Relaxed structures: Cs2TaF2Br4

Films of Cs2TaF2Br4 with (110) faces were cut to different thicknesses. Each has the bulk's composition, and bare surfaces. Indices refer to the conventional cell of the ordered crystal (C2/m). The in-plane lattice was held at the bulk's, and all atoms relaxed.

Cs2TaF2Br4 (C2/m), relaxed in PBEsol:
{"group": "C2/m", "cell": {"a": 10.012, "b": 10.733, "c": 7.267, "beta": 132.3}, "sites": [["Br", "4h", 0, 0.2409, 0.5], ["Br", "4i", 0.2201, 0.5, 0.0287], ["Cs", "4g", 0, 0.2172, 0], ["F", "4i", 0.147, 0, 0.4203], ["Ta", "2c", 0, 0, 0.5]]}

Cs2TaF2Br4 (C2/m), relaxed in r2SCAN+rVV10+SOC:
{"group": "C2/m", "cell": {"a": 9.96, "b": 10.625, "c": 7.284, "beta": 132.88}, "sites": [["Br", "4h", 0, 0.2445, 0.5], ["Br", "4i", 0.2136, 0.5, 0.023], ["Cs", "4g", 0, 0.212, 0], ["F", "4i", 0.1484, 0, 0.4217], ["Ta", "2c", 0, 0, 0.5]]}

The (110) surface of Cs2TaF2Br4 (C2/m), 6.1 Å film, relaxed in r2SCAN:
9
Lattice="7.3828 -0.0022 0 -3.4248 6.6042 0 0 0 16.4126" pbc="T T F"
Br 1.197 3.543 6.427
Br 7.153 0.17 6.773
Cs 3.444 0.441 6.965
F 5.489 2.886 7.347
Ta -0.269 2.345 8.206
F 1.355 1.801 9.065
Cs 3.4 4.246 9.448
Br -0.309 4.517 9.64
Br 5.647 1.144 9.985

The (110) surface of Cs2TaF2Br4 (C2/m), 6.1 Å film, relaxed in PBEsol:
9
Lattice="7.267 -0.0002 0 -3.3693 6.52 0 0 0 16.4126" pbc="T T F"
Br 1.242 3.496 6.473
Br 7.039 0.163 6.773
Cs 3.391 0.402 6.993
F 5.407 2.885 7.314
Ta -0.265 2.315 8.206
F 1.331 1.745 9.099
Cs 3.347 4.228 9.42
Br -0.301 4.466 9.639
Br 5.496 1.134 9.939

The (110) surface of Cs2TaF2Br4 (C2/m), 6.1 Å film, relaxed in r2SCAN+rVV10+SOC:
9
Lattice="7.2836 -0.0065 0 -3.3826 6.4476 0 0 0 16.4126" pbc="T T F"
Br 1.211 3.468 6.433
Br 7.047 0.118 6.772
Cs 3.39 0.448 6.947
F 5.4 2.843 7.342
Ta -0.267 2.288 8.206
F 1.349 1.728 9.071
Cs 3.359 4.123 9.466
Br -0.298 4.453 9.64
Br 5.539 1.102 9.98

The (110) surface of Cs2TaF2Br4 (C2/m), 12.2 Å film, relaxed in r2SCAN:
18
Lattice="7.3828 -0.0022 0 -3.4248 6.6042 0 0 0 22.5073" pbc="T T F"
Br 1.189 3.536 6.392
Br 7.115 0.169 6.712
Cs 3.406 0.444 6.93
F 5.472 2.908 7.298
Ta -0.294 2.336 8.143
F 1.3 1.77 9.039
Cs 3.384 4.254 9.504
Br -0.31 4.495 9.614
Br 5.583 1.143 9.907
Br -2.699 5.89 12.6
Br 3.193 2.537 12.893
Cs -0.5 2.779 13.003
F 1.583 5.263 13.469
Ta 3.177 4.697 14.364
F 4.794 4.122 15.209
Cs -0.522 6.589 15.577
Br 6.576 0.257 15.795
Br 1.694 3.497 16.115

The (110) surface of Cs2TaF2Br4 (C2/m), 12.2 Å film, relaxed in PBEsol:
18
Lattice="7.267 -0.0002 0 -3.3693 6.52 0 0 0 22.5073" pbc="T T F"
Br 1.223 3.489 6.477
Br 6.998 0.162 6.761
Cs 3.35 0.406 7
F 5.379 2.901 7.324
Ta -0.29 2.308 8.191
F 1.28 1.719 9.111
Cs 3.333 4.235 9.54
Br -0.302 4.448 9.656
Br 5.45 1.133 9.923
Br -2.61 5.812 12.584
Br 3.142 2.497 12.851
Cs -0.493 2.709 12.967
F 1.56 5.226 13.396
Ta 3.13 4.637 14.316
F 4.727 4.044 15.183
Cs 2.859 0.019 15.507
Br 6.478 0.262 15.746
Br 1.616 3.456 16.031

The (110) surface of Cs2TaF2Br4 (C2/m), 12.2 Å film, relaxed in r2SCAN+rVV10+SOC:
18
Lattice="7.2836 -0.0065 0 -3.3826 6.4476 0 0 0 22.5073" pbc="T T F"
Br 1.214 3.46 6.472
Br 7.032 0.12 6.778
Cs 3.371 0.442 6.992
F 5.4 2.861 7.365
Ta -0.277 2.275 8.222
F 1.308 1.694 9.124
Cs 3.353 4.129 9.532
Br -0.287 4.429 9.687
Br 5.484 1.086 9.966
Br -2.643 5.777 12.542
Br 3.127 2.433 12.821
Cs -0.512 2.733 12.976
F 1.532 5.168 13.383
Ta 3.118 4.587 14.285
F 4.724 3.995 15.142
Cs -0.531 6.42 15.515
Br 6.475 0.288 15.729
Br 1.626 3.402 16.036

The (110) surface of Cs2TaF2Br4 (C2/m), 18.3 Å film, relaxed in r2SCAN:
27
Lattice="7.3828 -0.0022 0 -3.4248 6.6042 0 0 0 28.602" pbc="T T F"
Br 1.198 3.54 6.36
Br 7.124 0.175 6.677
Cs 3.415 0.445 6.903
F 5.484 2.913 7.266
Ta -0.283 2.338 8.112
F 1.312 1.768 9.003
Cs 3.395 4.258 9.464
Br -0.297 4.493 9.585
Br 5.593 1.144 9.872
Br -2.704 5.883 12.568
Br 3.157 2.539 12.829
Cs -0.535 2.779 12.977
F 1.568 5.288 13.419
Ta 3.153 4.688 14.301
F 4.738 4.088 15.183
Cs -0.542 6.6 15.625
Br 6.573 0.233 15.773
Br 1.627 3.496 16.034
Br 4.138 1.629 18.73
Br -0.781 4.885 19.017
Cs 2.911 5.118 19.138
F 1.036 1.006 19.599
Ta 2.631 0.436 20.49
F 0.822 6.463 21.336
Cs -1.067 2.329 21.699
Br 2.606 2.598 21.925
Br -2.276 5.839 22.242

The (110) surface of Cs2TaF2Br4 (C2/m), 18.3 Å film, relaxed in PBEsol:
27
Lattice="7.267 -0.0002 0 -3.3693 6.52 0 0 0 28.602" pbc="T T F"
Br 1.239 3.496 6.472
Br 7.012 0.17 6.753
Cs 3.365 0.408 7.002
F 5.399 2.911 7.323
Ta -0.272 2.312 8.187
F 1.301 1.718 9.1
Cs 3.354 4.24 9.538
Br -0.279 4.446 9.66
Br 5.468 1.135 9.917
Br -2.619 5.805 12.597
Br 3.107 2.5 12.833
Cs -0.527 2.711 12.976
F 1.538 5.248 13.401
Ta 3.104 4.63 14.301
F 4.671 4.011 15.201
Cs 2.839 0.029 15.626
Br 6.471 0.24 15.769
Br 1.561 3.455 16.005
Br 4.11 1.605 18.685
Br -0.779 4.814 18.942
Cs 2.855 5.02 19.064
F 1.01 1.022 19.502
Ta 2.583 0.428 20.415
F 0.81 6.349 21.279
Cs -1.054 2.332 21.6
Br 2.567 2.569 21.849
Br -2.297 5.764 22.13

The (110) surface of Cs2TaF2Br4 (C2/m), 18.3 Å film, relaxed in r2SCAN+rVV10+SOC:
27
Lattice="7.2836 -0.0065 0 -3.3826 6.4476 0 0 0 28.602" pbc="T T F"
Br 1.212 3.461 6.5
Br 7.03 0.121 6.805
Cs 3.369 0.443 7.021
F 5.399 2.861 7.395
Ta -0.278 2.275 8.252
F 1.309 1.694 9.15
Cs 3.351 4.129 9.559
Br -0.288 4.428 9.718
Br 5.486 1.084 9.995
Br -2.641 5.764 12.577
Br 3.114 2.428 12.834
Cs -0.529 2.729 13.015
F 1.53 5.181 13.405
Ta 3.108 4.574 14.301
F 4.685 3.967 15.197
Cs -0.54 6.425 15.587
Br 6.483 0.271 15.768
Br 1.573 3.39 16.025
Br 4.112 1.615 18.607
Br -0.781 4.726 18.884
Cs 2.864 5.018 19.043
F 1.005 1.012 19.452
Ta 2.592 0.431 20.35
F 0.816 6.286 21.207
Cs -1.055 2.263 21.581
Br 2.568 2.579 21.797
Br -2.281 5.693 22.102
